Relaxed crystal structures

Ni4CoO5 (I4/m), relaxed in r2SCAN+U:
{"group": "I4/m", "cell": {"a": 6.641, "c": 4.197}, "sites": [["Co", "2a", 0, 0, 0], ["Ni", "8h", 0.1995, 0.3996, 0], ["O", "2b", 0, 0, 0.5], ["O", "8h", 0.3031, 0.1017, 0]]}

Li2CuCoO4 (Imma), relaxed in r2SCAN+U:
{"group": "Imma", "cell": {"a": 5.675, "b": 5.743, "c": 8.08}, "sites": [["Cu", "4a", 0, 0, 0], ["Co", "4c", 0.25, 0.25, 0.25], ["Li", "4b", 0, 0, 0.5], ["Li", "4d", 0.25, 0.25, 0.75], ["O", "8h", 0, 0.0231, 0.2446], ["O", "8i", 0.2396, 0.25, 0.0122]]}

Li2CuCoO4 (Imma), no spin, relaxed in r2SCAN+U:
{"group": "Imma", "cell": {"a": 5.601, "b": 5.525, "c": 8.672}, "sites": [["Cu", "4a", 0, 0, 0], ["Co", "4c", 0.25, 0.25, 0.25], ["Li", "4b", 0, 0, 0.5], ["Li", "4d", 0.25, 0.25, 0.75], ["O", "8h", 0, 0.015, 0.2675], ["O", "8i", 0.2232, 0.25, 0.0301]]}
